Relaxed point defects in SrAgSn3 (I4mm)

Each is one defect in a periodic cell, named by the atoms that it adds and removes. Nearby atoms may have rearranged, and its site needn't be the most stable one. Unless it was free, the lattice is the bulk crystal's, which may come from another functional.

One Sr vacancy (Ag10Sn30Sr9), relaxed in r2SCAN:
49
Lattice="-9.9619 4.981 0 -4.981 -9.9619 0 -4.981 4.981 11.3353" pbc="T T T"
Sr -9.974 -4.975 0.003
Sr -4.984 -4.997 0.01
Sr -9.953 0.012 0.007
Sr -4.963 -0.007 0.011
Sn -7.462 -7.496 1.12
Sn -12.494 -2.514 1.116
Sn -2.452 -2.477 1.11
Sn -7.485 2.532 1.12
Sn -7.486 -2.495 1.164
Sn -12.467 -4.973 2.798
Sn -7.497 -5.001 2.833
Sn -14.955 -2.514 2.796
Sn -9.994 -2.475 2.833
Sn -4.965 -2.513 2.811
Sn -12.447 -0.003 2.819
Sn -7.44 0.024 2.82
Sn -2.458 -0.006 2.774
Sn -9.956 2.513 2.788
Sn -4.986 2.496 2.84
Ag -14.952 -0.026 4.105
Ag -9.94 0.038 4.107
Ag -4.934 -0.022 4.104
Ag -9.964 4.979 4.141
Ag -9.994 -4.962 4.15
Sr -12.435 2.491 5.63
Sr -12.478 -2.495 5.667
Sr -7.472 -2.477 5.652
Sr -7.47 2.488 5.672
Sr -12.435 7.458 5.665
Sn -9.975 -4.972 6.843
Sn -9.998 -0.063 6.79
Sn -15.025 0.031 6.789
Sn -4.939 0.06 6.789
Sn -9.898 4.943 6.819
Sn -14.94 -2.485 8.441
Sn -7.471 -0.004 8.431
Sn -12.513 0.024 8.456
Sn -9.979 2.433 8.474
Sn -14.916 2.535 8.457
Sn -12.41 4.956 8.48
Sn -9.962 -2.498 8.565
Sn -17.461 0.004 8.569
Sn -4.968 2.505 8.555
Sn -7.457 4.98 8.586
Ag -12.501 -2.429 9.772
Ag -7.508 2.436 9.762
Ag -17.378 2.543 9.768
Ag -12.453 2.486 9.808
Ag -12.4 7.426 9.773
